Relaxed structures: Pm-3m Pd3Sn(100) on Fm-3m TiN(100)

5 cells of Pd3Sn(100) on 9 of TiN(100), with [02-1] along [011]; the film is strained by +0.6% and +0.6% in the plane and −0.6% along its normal. The learned potential PET-MAD placed the film on the substrate, for up to three pairs of terminations. DFT then relaxed up to 6 Å on each side of the interface, with the rest of the substrate held and the rest of the film rigid, and the same atoms of each slab alone.

The interface (54 N, 45 Pd, 15 Sn and 54 Ti atoms), relaxed in r2SCAN+rVV10:
168
Lattice="8.9787 0 0 0 8.9787 0 0 0 35.84" pbc="T T F"
N 0.001 0 6.538
N 2.994 0 6.538
N 5.987 0 6.538
N 0.001 2.993 6.538
N 2.994 2.993 6.538
N 5.987 2.993 6.538
N 0.001 5.985 6.538
N 2.994 5.985 6.538
N 5.987 5.985 6.538
Ti 1.496 1.494 6.72
Ti 4.489 1.494 6.72
Ti 7.482 1.494 6.72
Ti 1.496 4.487 6.72
Ti 4.489 4.487 6.72
Ti 7.482 4.487 6.72
Ti 1.496 7.48 6.72
Ti 4.489 7.48 6.72
Ti 7.482 7.48 6.72
N 1.496 1.495 8.701
N 4.489 1.495 8.701
N 7.482 1.495 8.701
Ti 2.991 2.991 8.721
Ti 5.984 2.991 8.721
Ti 8.976 2.991 8.721
N 1.496 4.488 8.701
N 4.489 4.488 8.701
N 7.482 4.488 8.701
Ti 2.991 5.984 8.721
Ti 5.984 5.984 8.721
Ti 8.976 5.984 8.721
N 1.496 7.481 8.701
N 4.489 7.481 8.701
N 7.482 7.481 8.701
Ti 2.991 8.977 8.721
Ti 5.984 8.977 8.721
Ti 8.976 8.977 8.721
Ti 1.494 1.496 10.801
Ti 4.487 1.496 10.801
Ti 7.48 1.496 10.801
N -0.001 2.992 10.831
N 2.992 2.992 10.831
N 5.985 2.992 10.831
Ti 1.494 4.489 10.801
Ti 4.487 4.489 10.801
Ti 7.48 4.489 10.801
N -0.001 5.984 10.831
N 2.992 5.984 10.831
N 5.985 5.984 10.831
Ti 1.494 7.482 10.801
Ti 4.487 7.482 10.801
Ti 7.48 7.482 10.801
N -0.001 8.977 10.831
N 2.992 8.977 10.831
N 5.985 8.977 10.831
Ti 0 0.002 12.932
Ti 2.995 0.001 12.928
Ti 5.983 0.004 12.93
N 1.495 1.494 12.896
N 4.488 1.496 12.884
N 7.48 1.497 12.897
Ti 2.993 2.988 12.929
Ti 5.979 2.991 12.93
Ti 8.976 2.987 12.931
N 1.491 4.487 12.909
N 4.486 4.489 12.896
N 7.479 4.492 12.911
Ti 2.995 5.984 12.933
Ti 5.981 5.987 12.931
Ti 8.977 5.984 12.931
N 1.497 7.478 12.909
N 4.489 7.482 12.897
N 7.484 7.484 12.911
Ti 1.481 1.488 14.995
Ti 4.483 1.497 14.976
Ti 7.495 1.499 14.994
Ti 1.48 4.477 15.005
Ti 4.486 4.506 14.993
Ti 7.473 4.505 15.007
Ti 1.5 7.468 15.006
Ti 4.497 7.471 14.996
Ti 7.495 7.482 15.008
N 5.99 0.007 15.062
N 2.985 2.987 15.06
N 5.977 2.998 15.062
N 8.97 2.991 15.074
N 0.001 5.982 15.098
N 2.99 5.98 15.071
N 5.986 5.992 15.078
N 0.004 8.974 15.075
N 2.997 8.972 15.061
N 4.486 1.499 17.035
Ti 5.999 0.072 17.113
N 1.502 1.492 17.1
N 7.47 1.495 17.111
Ti 2.968 2.938 17.117
Ti 5.915 3.017 17.111
Ti 8.913 2.961 17.139
N 1.486 4.471 17.135
N 4.485 4.484 17.108
N 7.468 4.495 17.134
Ti 3.01 5.93 17.128
Ti 0.009 5.967 17.144
N 1.511 7.467 17.141
N 4.489 7.494 17.107
N 7.493 7.493 17.139
Ti 0.063 8.976 17.141
Ti 3.052 8.969 17.121
Ti 5.974 6.054 17.151
Pd 1.023 4.133 19.311
Pd 7.212 4.871 19.299
Pd 1.759 6.914 19.316
Pd 7.955 7.662 19.303
Pd 0.005 1.407 19.519
Pd 4.477 5.847 19.512
Pd 2.668 0.54 19.619
Pd 6.311 2.225 19.566
Pd 3.637 3.181 19.617
Pd 5.316 8.521 19.56
Sn 8.972 5.887 21.264
Sn 7.185 0.41 21.403
Sn 1.769 2.364 21.423
Pd 8.148 3.255 21.419
Sn 5.471 4.081 21.409
Pd 2.623 5.052 21.428
Pd 6.337 6.698 21.418
Sn 3.522 7.641 21.416
Pd 0.813 8.514 21.428
Pd 4.511 1.365 21.481
Pd 2.67 0.497 23.377
Pd 8.972 1.387 23.384
Pd 6.308 2.274 23.385
Pd 3.6 3.2 23.373
Pd 0.895 4.095 23.421
Pd 7.194 4.977 23.418
Pd 4.488 5.869 23.385
Pd 1.776 6.777 23.418
Pd 8.073 7.655 23.416
Pd 5.377 8.54 23.391
Sn 7.18 0.485 25.338
Sn 1.793 2.281 25.338
Sn 5.385 4.076 25.338
Sn 8.976 5.872 25.338
Sn 3.589 7.668 25.338
Pd 4.486 1.386 25.374
Pd 8.077 3.181 25.374
Pd 2.69 4.977 25.374
Pd 6.282 6.773 25.374
Pd 0.894 8.569 25.374
Pd 2.692 0.486 27.349
Pd 8.977 1.385 27.349
Pd 6.283 2.282 27.349
Pd 3.59 3.181 27.349
Pd 0.896 4.077 27.349
Pd 7.181 4.977 27.349
Pd 4.487 5.873 27.349
Pd 1.794 6.773 27.349
Pd 8.079 7.669 27.349
Pd 5.386 8.568 27.349
Sn 7.181 0.484 29.264
Pd 4.491 1.386 29.295
Sn 1.793 2.28 29.264
Pd 8.083 3.182 29.295
Sn 5.385 4.076 29.264
Pd 2.696 4.977 29.295
Sn 8.976 5.872 29.264
Pd 6.287 6.773 29.295
Sn 3.589 7.667 29.264
Pd 0.9 8.569 29.295

The strained slab of Pm-3m Pd3Sn(100) alone (45 Pd and 15 Sn atoms), relaxed in r2SCAN+rVV10:
60
Lattice="8.9787 0 0 0 8.9787 0 0 0 23.04" pbc="T T F"
Pd 2.691 0.482 6.641
Pd 8.976 1.38 6.641
Pd 6.283 2.277 6.641
Pd 3.589 3.176 6.641
Pd 0.896 4.073 6.641
Pd 7.181 4.971 6.641
Pd 4.487 5.869 6.641
Pd 1.793 6.767 6.641
Pd 8.079 7.665 6.641
Pd 5.385 8.563 6.641
Sn 7.181 0.482 8.452
Sn 1.793 2.278 8.452
Sn 5.385 4.074 8.452
Sn 8.976 5.869 8.452
Sn 3.589 7.665 8.452
Pd 4.487 1.381 8.564
Pd 8.078 3.176 8.564
Pd 2.691 4.972 8.564
Pd 6.282 6.768 8.564
Pd 0.895 8.564 8.564
Pd 2.691 0.483 10.505
Pd 8.976 1.381 10.505
Pd 6.282 2.278 10.505
Pd 3.588 3.177 10.505
Pd 0.895 4.074 10.505
Pd 7.18 4.973 10.505
Pd 4.487 5.87 10.505
Pd 1.792 6.768 10.505
Pd 8.078 7.666 10.505
Pd 5.384 8.564 10.505
Sn 7.18 0.481 12.436
Sn 1.793 2.277 12.436
Sn 5.385 4.073 12.436
Sn 8.976 5.869 12.436
Sn 3.589 7.665 12.436
Pd 4.486 1.382 12.472
Pd 8.077 3.178 12.472
Pd 2.69 4.974 12.472
Pd 6.282 6.769 12.472
Pd 0.894 8.565 12.472
Pd 2.692 0.483 14.447
Pd 8.977 1.382 14.447
Pd 6.283 2.278 14.447
Pd 3.59 3.178 14.447
Pd 0.896 4.074 14.447
Pd 7.181 4.973 14.447
Pd 4.487 5.87 14.447
Pd 1.794 6.769 14.447
Pd 8.079 7.666 14.447
Pd 5.385 8.565 14.447
Sn 7.18 0.481 16.362
Pd 4.491 1.383 16.393
Sn 1.793 2.277 16.362
Pd 8.083 3.178 16.393
Sn 5.385 4.073 16.362
Pd 2.696 4.974 16.393
Sn 8.976 5.868 16.362
Pd 6.287 6.77 16.393
Sn 3.589 7.664 16.362
Pd 0.9 8.566 16.393

The interface (54 N, 45 Pd, 15 Sn and 54 Ti atoms), relaxed in r2SCAN+rVV10:
168
Lattice="8.9787 0 0 0 8.9787 0 0 0 38.4" pbc="T T F"
N 0.001 0 7.678
N 2.994 0 7.678
N 5.987 0 7.678
N 0.001 2.993 7.678
N 2.994 2.993 7.678
N 5.987 2.993 7.678
N 0.001 5.985 7.678
N 2.994 5.985 7.678
N 5.987 5.985 7.678
Ti 1.496 1.494 7.861
Ti 4.489 1.494 7.861
Ti 7.482 1.494 7.861
Ti 1.496 4.487 7.861
Ti 4.489 4.487 7.861
Ti 7.482 4.487 7.861
Ti 1.496 7.48 7.861
Ti 4.489 7.48 7.861
Ti 7.482 7.48 7.861
N 1.496 1.495 9.842
N 4.489 1.495 9.842
N 7.482 1.495 9.842
N 1.496 4.488 9.842
N 4.489 4.488 9.842
N 7.482 4.488 9.842
N 1.496 7.481 9.842
N 4.489 7.481 9.842
N 7.482 7.481 9.842
Ti 2.991 2.991 9.862
Ti 5.984 2.991 9.862
Ti 8.976 2.991 9.862
Ti 2.991 5.984 9.862
Ti 5.984 5.984 9.862
Ti 8.976 5.984 9.862
Ti 2.991 8.977 9.862
Ti 5.984 8.977 9.862
Ti 8.976 8.977 9.862
Ti 1.494 1.496 11.942
Ti 4.487 1.496 11.942
Ti 7.48 1.496 11.942
Ti 1.494 4.489 11.942
Ti 4.487 4.489 11.942
Ti 7.48 4.489 11.942
Ti 1.494 7.482 11.942
Ti 4.487 7.482 11.942
Ti 7.48 7.482 11.942
N -0.001 2.992 11.971
N 2.992 2.992 11.971
N 5.985 2.992 11.971
N -0.001 5.984 11.971
N 2.992 5.984 11.971
N 5.985 5.984 11.971
N -0.001 8.977 11.971
N 2.992 8.977 11.971
N 5.985 8.977 11.971
N 1.495 1.495 14.035
N 4.487 1.496 14.036
N 7.481 1.498 14.043
N 1.493 4.489 14.044
N 4.49 4.488 14.044
N 7.481 4.489 14.049
N 1.496 7.482 14.036
N 4.487 7.483 14.036
N 7.48 7.479 14.046
Ti 2.992 -0.001 14.065
Ti 5.991 0.001 14.07
Ti 0 2.99 14.072
Ti 2.99 2.999 14.069
Ti 5.981 2.991 14.072
Ti 0.001 5.987 14.073
Ti 2.993 5.978 14.07
Ti 5.983 5.988 14.073
Ti 8.971 8.977 14.07
Ti 1.485 1.488 16.14
Ti 4.482 1.505 16.14
Ti 7.473 1.503 16.141
Ti 1.487 4.481 16.14
Ti 4.495 4.497 16.141
Ti 1.503 7.472 16.142
Ti 4.498 7.488 16.142
Ti 7.488 7.474 16.142
N 2.992 0 16.205
N 5.984 0.002 16.187
N 2.988 2.992 16.186
N 5.98 2.995 16.212
N 8.974 2.989 16.212
Ti 7.479 4.488 16.158
N 0.002 5.982 16.213
N 2.995 5.985 16.188
N 5.988 5.989 16.214
N 8.978 8.974 16.187
Ti 2.993 0.001 18.248
Ti 5.984 0.03 18.218
N 1.5 1.496 18.229
N 4.487 1.492 18.23
Ti 2.961 2.989 18.217
Ti 5.946 3.001 18.242
Ti 8.966 2.953 18.239
Ti 0.037 5.973 18.241
Ti 3.019 5.988 18.218
Ti 5.993 6.022 18.243
N 1.496 7.486 18.231
N 4.485 7.483 18.232
Ti 0.004 8.951 18.217
N 7.468 1.49 18.302
N 1.499 4.474 18.311
N 4.482 4.501 18.309
N 7.48 4.488 18.27
N 7.495 7.486 18.319
Pd 8.313 7.137 20.75
Pd 6.554 1.889 20.797
Pd 1.091 3.632 20.771
Pd 4.821 5.394 20.78
Pd 2.954 0.024 21.01
Sn 7.442 4.507 20.981
Sn 0.318 0.902 21.063
Sn 3.83 2.656 21.07
Sn 2.082 6.37 21.058
Sn 5.583 8.133 21.065
Pd 7.443 0.022 22.846
Pd 2.953 4.514 22.846
Pd 0.255 5.43 22.848
Pd 4.778 0.93 22.94
Pd 2.046 1.852 22.933
Pd 8.358 2.723 22.86
Pd 5.649 3.602 22.867
Pd 6.531 6.308 22.856
Pd 3.86 7.175 22.932
Pd 1.122 8.094 22.924
Pd 2.949 0.022 24.849
Pd 6.572 1.825 24.834
Pd 1.151 3.644 24.832
Pd 4.755 5.388 24.834
Pd 8.317 7.2 24.832
Sn 0.25 0.927 24.942
Sn 3.855 2.728 24.945
Sn 7.443 4.515 24.91
Sn 2.047 6.301 24.94
Sn 5.656 8.098 24.943
Pd 7.441 0.024 26.847
Pd 4.749 0.923 26.846
Pd 2.054 1.819 26.847
Pd 8.34 2.719 26.846
Pd 5.646 3.615 26.847
Pd 2.953 4.515 26.846
Pd 0.259 5.411 26.847
Pd 6.545 6.311 26.846
Pd 3.85 7.207 26.847
Pd 1.157 8.106 26.846
Pd 2.955 0.024 28.79
Pd 6.547 1.819 28.79
Pd 1.16 3.615 28.79
Pd 4.751 5.411 28.79
Pd 8.343 7.207 28.79
Sn 0.26 0.919 28.869
Sn 3.852 2.715 28.869
Sn 7.443 4.511 28.869
Sn 2.056 6.306 28.869
Sn 5.647 8.102 28.869
Pd 7.443 0.021 30.697
Pd 4.753 0.918 30.697
Pd 2.056 1.816 30.697
Pd 8.345 2.714 30.697
Pd 5.648 3.612 30.697
Pd 2.958 4.509 30.697
Pd 0.261 5.408 30.697
Pd 6.549 6.305 30.697
Pd 3.852 7.204 30.697
Pd 1.162 8.101 30.697

The strained slab of Pm-3m Pd3Sn(100) alone (45 Pd and 15 Sn atoms), relaxed in r2SCAN+rVV10:
60
Lattice="8.9787 0 0 0 8.9787 0 0 0 23.04" pbc="T T F"
Pd 2.952 0.025 6.624
Pd 6.545 1.82 6.624
Pd 1.157 3.615 6.624
Pd 4.748 5.412 6.624
Pd 8.34 7.208 6.624
Sn 0.259 0.922 6.739
Sn 3.85 2.718 6.739
Sn 7.442 4.513 6.738
Sn 2.055 6.309 6.739
Sn 5.646 8.105 6.738
Pd 7.442 0.024 8.595
Pd 4.748 0.922 8.593
Pd 2.055 1.82 8.595
Pd 8.34 2.718 8.595
Pd 5.646 3.616 8.594
Pd 2.953 4.514 8.594
Pd 0.259 5.411 8.593
Pd 6.544 6.309 8.594
Pd 3.851 7.207 8.594
Pd 1.157 8.105 8.595
Pd 2.953 0.024 10.523
Pd 6.544 1.82 10.523
Pd 1.157 3.616 10.523
Pd 4.749 5.412 10.523
Pd 8.34 7.207 10.523
Sn 0.258 0.922 10.662
Sn 3.85 2.718 10.661
Sn 7.441 4.514 10.661
Sn 2.054 6.309 10.661
Sn 5.646 8.105 10.661
Pd 7.441 0.024 12.547
Pd 4.748 0.923 12.546
Pd 2.054 1.819 12.547
Pd 8.34 2.719 12.546
Pd 5.645 3.615 12.547
Pd 2.952 4.515 12.546
Pd 0.258 5.411 12.547
Pd 6.544 6.311 12.546
Pd 3.849 7.207 12.547
Pd 1.157 8.106 12.546
Pd 2.955 0.024 14.49
Pd 6.546 1.819 14.49
Pd 1.159 3.615 14.49
Pd 4.751 5.411 14.49
Pd 8.342 7.207 14.49
Sn 0.259 0.919 14.568
Sn 3.851 2.715 14.568
Sn 7.442 4.511 14.568
Sn 2.055 6.306 14.568
Sn 5.647 8.102 14.568
Pd 7.443 0.021 16.396
Pd 4.753 0.918 16.396
Pd 2.056 1.816 16.396
Pd 8.344 2.714 16.396
Pd 5.647 3.612 16.396
Pd 2.957 4.509 16.396
Pd 0.26 5.408 16.396
Pd 6.549 6.305 16.396
Pd 3.851 7.204 16.396
Pd 1.161 8.101 16.396
